Relaxed surfaces of N4Be4Si (P63mc)

Miller indices refer to the conventional cell with roughly a = 2.9 Å, c = 19.0 Å. A slab's termination, or an adsorbate's site, needn't be the most stable one. Unless it was free, the lattice is the bulk crystal's, which may come from another functional.

A (10-10) slab (40 Be, 40 N and 10 Si atoms), relaxed in r2SCAN:
90
Lattice="2.8577 0 0 0 19.1084 0 0 0 25.2691" pbc="T T F"
N 0 11.937 6.894
N 0 16.728 6.938
Be 0 15.094 7.06
Be 0 18.304 7.13
Be 0 10.351 7.19
Si 1.429 12.654 7.446
N 1.429 14.365 7.514
Si 1.429 3.15 7.669
N 1.429 4.8 7.717
Be 1.429 16.707 7.687
Be 1.429 6.548 7.802
N 1.429 9.566 7.768
N 1.429 19.078 7.81
Be 0 8.668 8.33
N 0 6.989 8.373
N 0 2.465 8.52
Be 0 0.671 8.57
Be 0 5.246 8.56
Be 1.429 14.909 9.248
N 1.429 12.053 9.322
Be 1.429 10.222 9.356
N 1.429 16.632 9.363
Be 1.429 18.279 9.43
Be 0 7.082 10.115
Si 0 12.712 10.07
N 0 14.396 10.108
N 0 0.029 10.228
Si 0 3.117 10.201
N 0 4.773 10.169
N 0 9.531 10.204
Be 0 16.404 10.181
N 1.429 7.083 10.927
Be 1.429 0.661 11.049
N 1.429 2.46 11.021
Be 1.429 5.369 10.974
Be 1.429 8.746 10.978
Be 0 10.22 11.789
N 0 12.045 11.78
Be 0 14.916 11.798
N 0 16.627 11.834
Be 0 18.268 11.829
N 1.429 0.009 12.648
N 1.429 4.82 12.638
Be 1.429 6.935 12.597
N 1.429 9.563 12.621
Si 1.429 12.711 12.583
N 1.429 14.374 12.631
Si 1.429 3.157 12.686
Be 1.429 16.49 12.672
N 0 7.072 13.435
Be 0 8.714 13.44
Be 0 0.666 13.48
N 0 2.49 13.489
Be 0 5.362 13.471
Be 1.429 10.215 14.22
N 1.429 12.014 14.248
Be 1.429 14.924 14.295
N 1.429 16.637 14.342
Be 1.429 18.3 14.291
N 0 9.583 15.041
Be 0 6.85 15.088
Si 0 12.671 15.068
N 0 14.328 15.1
N 0 19.085 15.065
Si 0 3.157 15.199
N 0 4.842 15.161
Be 0 16.637 15.154
Be 1.429 8.724 15.839
Be 1.429 0.668 15.914
N 1.429 2.498 15.947
N 1.429 7.078 15.906
Be 1.429 5.355 16.021
Be 0 10.225 16.699
N 0 12.02 16.75
Be 0 14.801 16.709
N 0 16.543 16.896
Be 0 18.222 16.939
N 1.429 0.012 17.501
N 1.429 9.524 17.459
Be 1.429 16.102 17.467
Be 1.429 7.153 17.582
Si 1.429 12.705 17.6
N 1.429 14.355 17.552
Si 1.429 3.1 17.823
N 1.429 4.811 17.755
Be 0 0.796 18.079
Be 0 8.75 18.139
Be 0 5.539 18.209
N 0 7.174 18.331
N 0 2.383 18.375

A (0001) slab (8 Be, 8 N and 2 Si atoms), relaxed in r2SCAN with the first 9 atoms held:
18
Lattice="2.8577 0 0 -1.4288 2.4748 0 0 0 31.022" pbc="T T F"
Be 0 0 11.351
N 1.429 0.825 11.476
Be 1.429 0.825 13.103
N 0 0 13.965
Be 0 1.65 14.608
N 0 1.65 16.414
Si 0 0 17.104
N 0 0 18.757
Be 0 1.65 19.318
N 1.429 0.825 6.954
Si 0 0 7.482
N 0 0 9.238
Be 1.429 0.825 9.743
Be 0 0 20.835
N 0 1.65 21.027
Be 0 1.65 22.632
N 0 0 23.54
Be 1.429 0.825 24.134

A (10-11) slab (40 Be, 40 N and 10 Si atoms), relaxed in r2SCAN with the first 32 atoms held:
90
Lattice="2.8577 0 0 1.4288 19.268 0 0 0 25.8075" pbc="T T F"
Be 1.429 14.267 10.747
N 1.429 1.7 10.783
N 2.858 8.852 10.877
N 1.429 15.965 10.967
Be 1.429 4.58 11.156
Be 1.429 17.578 11.176
Si 2.858 11.965 11.28
N 1.429 6.278 11.376
N 2.858 13.605 11.493
Be 1.429 7.891 11.585
Be 2.858 15.734 11.769
N 2.858 18.327 12.104
Si 1.429 2.172 12.508
Be 2.858 9.277 12.596
N 1.429 3.812 12.72
N 2.858 11.069 12.828
Be 1.429 5.941 12.996
Be 1.429 18.859 13.005
N 2.858 1.382 13.237
Be 2.858 13.949 13.201
N 1.429 8.534 13.332
N 2.858 15.647 13.421
Be 2.858 4.262 13.61
Be 2.858 17.26 13.63
Si 1.429 11.647 13.735
N 2.858 5.96 13.83
N 1.429 13.287 13.947
Be 2.858 7.573 14.039
Be 1.429 15.416 14.223
N 1.429 18.009 14.559
Si 2.858 1.854 14.962
Be 1.429 8.96 15.05
Be 2.858 17.309 7.213
N 2.858 18.836 7.327
Si 1.429 2.907 7.478
Be 2.858 0.256 7.635
N 1.429 4.515 7.845
Be 2.858 10.014 8.049
N 2.858 11.634 7.993
N 2.858 2.038 8.211
Be 1.429 6.216 8.199
N 2.858 16.351 8.427
N 1.429 9.182 8.516
Be 2.858 14.646 8.55
Be 2.858 4.812 8.741
Si 1.429 12.234 8.667
N 2.858 6.558 8.836
N 1.429 13.946 8.909
Be 2.858 18.199 8.931
Be 2.858 8.232 9.028
Be 1.429 16.27 9.322
N 1.429 18.602 9.802
Si 2.858 2.436 10.004
Be 1.429 9.631 10.177
N 2.858 4.082 10.254
N 1.429 11.427 10.419
Be 2.858 6.373 10.544
Be 2.858 19.205 10.688
N 2.858 3.529 15.197
N 1.429 10.754 15.301
Be 2.858 5.492 15.427
Be 2.858 18.587 15.429
Be 1.429 13.606 15.622
N 1.429 1.129 15.652
N 2.858 8.234 15.749
N 1.429 15.254 15.976
Be 1.429 3.905 16.128
Be 1.429 16.914 16.136
Si 2.858 11.367 16.16
N 1.429 5.627 16.267
Be 1.429 7.258 16.434
N 2.858 12.978 16.377
Be 2.858 14.734 16.805
N 2.858 17.732 16.913
Be 2.858 8.632 17.459
Si 1.429 1.461 17.582
Be 1.429 18.423 17.552
N 1.429 3.168 17.767
N 2.858 10.474 17.775
Be 1.429 5.431 17.935
N 2.858 0.693 18.048
N 1.429 7.87 18.12
Be 2.858 3.799 18.334
Si 1.429 11.123 18.551
N 2.858 14.841 18.597
Be 1.429 15.319 18.615
N 2.858 5.402 18.681
Be 2.858 6.988 18.687
Be 2.858 13.323 19.198
N 1.429 12.481 19.397

A (21-30) slab (88 Be, 88 N and 22 Si atoms), relaxed in r2SCAN:
198
Lattice="7.5607 0 0 0 19.1084 0 0 0 23.6975" pbc="T T F"
N 0.591 11.962 6.891
N 0.627 16.645 6.857
Be 0.489 15.072 6.962
N 2.225 4.868 7.061
N 2.127 14.462 7.1
Be 0.789 18.214 7.052
Be 2.18 6.62 7.2
Be 0.692 10.354 7.198
Si 2.305 3.263 7.297
N 2.044 9.504 7.345
Si 1.949 12.857 7.258
Be 2.105 16.227 7.295
N 2.092 -0.001 7.398
N 3.699 7.069 7.398
Be 3.346 8.621 7.45
N 3.695 2.372 7.518
Be 3.78 5.498 7.627
Be 3.442 0.735 7.722
N 5.416 11.888 7.845
N 5.438 16.676 7.846
Si 6.939 12.632 7.906
N 6.97 14.318 7.948
N 6.97 4.881 7.998
Be 5.505 15.089 8.002
Be 5.536 18.222 8.005
Be 0.892 8.592 8.108
Be 5.544 10.286 8.098
Be 7.064 16.753 8.096
Be 6.988 6.582 8.209
N 0.986 6.972 8.247
N 7.058 9.589 8.195
N 7.043 18.986 8.226
Si 7.05 3.304 8.264
N 1.035 2.531 8.354
Be 1.077 5.294 8.374
Be 1.01 0.625 8.461
Be 2.624 10.186 8.749
N 2.705 12.061 8.689
N 2.74 16.586 8.744
Be 2.636 18.208 8.707
Be 2.803 14.902 8.79
Si 4.368 12.659 8.919
N 4.344 0.016 9.034
Si 4.311 3.058 8.961
N 4.306 4.73 8.97
Be 4.297 7.34 8.974
N 4.336 9.456 9.01
N 4.368 14.334 8.99
Be 4.349 16.62 9.059
N 5.96 2.463 9.327
N 5.912 7.052 9.287
Be 6.077 8.695 9.319
Be 5.998 0.635 9.352
Be 5.765 5.374 9.424
Be 0.001 14.922 9.629
Be 0.077 10.235 9.699
N 0.014 12.047 9.666
N 0.029 16.608 9.699
Be 0.021 18.246 9.74
N 1.605 4.783 9.916
Be 1.596 7.026 9.913
Si 1.636 3.121 10.008
Si 1.612 12.704 9.957
N 1.64 14.371 9.973
Be 1.639 16.437 10.008
N 1.61 0.015 10.069
N 1.656 9.61 10.098
Be 3.235 5.385 10.238
N 3.21 7.101 10.222
Be 3.22 0.631 10.321
N 3.247 2.454 10.301
Be 3.175 8.753 10.339
Be 4.875 10.188 10.601
N 4.851 12.019 10.591
Be 4.864 14.923 10.596
N 4.872 16.639 10.639
Be 4.878 18.272 10.642
N 6.475 0.023 10.927
Si 6.475 3.139 10.942
N 6.462 4.796 10.874
Be 6.471 7.003 10.891
N 6.489 9.537 10.899
Si 6.479 12.705 10.857
N 6.492 14.373 10.916
Be 6.496 16.466 10.941
N 0.538 2.472 11.237
Be 0.529 5.368 11.199
N 0.532 7.079 11.165
Be 0.589 8.737 11.215
Be 0.541 0.646 11.266
N 2.176 12.039 11.54
Be 2.141 18.263 11.539
Be 2.165 10.247 11.565
Be 2.18 14.92 11.557
N 2.178 16.622 11.576
N 3.774 0.003 11.847
N 3.761 4.819 11.816
Be 3.758 6.957 11.805
Si 3.798 12.71 11.831
Si 3.762 3.156 11.866
N 3.787 9.558 11.85
N 3.8 14.373 11.882
Be 3.802 16.511 11.892
Be 5.396 0.693 12.132
Be 5.38 5.366 12.14
N 5.383 7.068 12.122
N 5.385 2.485 12.157
Be 5.419 8.708 12.159
Be 7.019 10.2 12.432
N 7.022 12.027 12.461
Be 7.031 14.923 12.498
N 7.029 16.633 12.533
Be 6.972 18.291 12.482
Si 1.082 3.151 12.841
N 1.069 4.819 12.782
Be 1.064 6.912 12.756
N 1.086 9.577 12.77
Si 1.085 12.694 12.756
N 1.098 14.35 12.823
Be 1.089 16.557 12.806
N 1.072 19.091 12.798
Be 2.685 0.634 13.097
N 2.709 2.465 13.107
Be 2.696 5.369 13.102
N 2.689 7.085 13.059
Be 2.683 8.717 13.056
Be 4.341 10.185 13.377
N 4.314 12.008 13.396
Be 4.385 18.307 13.358
Be 4.325 14.939 13.46
N 4.35 16.655 13.475
N 5.904 0.056 13.599
N 5.951 9.569 13.628
Si 5.949 3.15 13.74
N 5.92 4.817 13.724
Be 5.922 6.883 13.689
Si 5.925 12.676 13.69
N 5.956 14.337 13.782
Be 5.965 16.581 13.784
Be 7.484 0.681 13.999
N 7.547 2.493 14.032
N 7.531 7.053 13.999
Be 7.54 8.692 13.957
Be -0.001 5.367 14.068
Be 1.563 10.189 14.345
Be 1.796 14.928 14.274
N 1.601 12.017 14.371
N 1.649 16.606 14.41
Be 1.483 18.249 14.379
Be 3.212 7.066 14.638
N 3.193 4.78 14.707
N 3.216 9.57 14.663
Si 3.25 12.612 14.736
N 3.255 14.284 14.727
Be 3.263 16.894 14.724
N 3.225 19.011 14.687
Si 3.193 3.105 14.778
Be 4.937 0.631 14.949
Be 4.758 5.348 14.907
N 4.855 2.507 15.009
N 4.821 7.032 14.954
Be 4.925 8.654 14.991
Be 6.55 10.179 15.236
N 6.525 12.085 15.344
Be 6.484 14.849 15.323
Si 0.511 12.858 15.434
N 0.503 0.035 15.502
N 0.518 9.432 15.471
Be 0.572 16.136 15.488
N 6.574 16.526 15.45
Be 2.016 0.732 15.599
Be 0.497 7.199 15.602
Be 6.669 18.146 15.589
N 0.591 4.764 15.75
Be 2.055 5.535 15.695
Be 2.024 8.668 15.693
N 0.591 14.435 15.699
Si 0.622 3.077 15.792
N 2.145 2.333 15.852
N 2.123 7.122 15.851
Be 4.119 10.289 15.976
Be 3.781 15.052 16.07
N 3.865 11.926 16.179
Be 4.215 18.175 16.248
N 5.469 9.553 16.299
N 3.862 16.623 16.299
Si 5.612 3.302 16.44
Be 5.456 6.673 16.402
Si 5.256 12.817 16.4
N 5.517 19.059 16.352
Be 6.869 0.799 16.499
Be 5.381 16.174 16.498
N 5.434 4.908 16.598
Be 6.771 8.66 16.645
N 5.336 14.423 16.637
Be 7.072 5.518 16.735
N 6.969 2.408 16.807
N 6.933 7.091 16.841
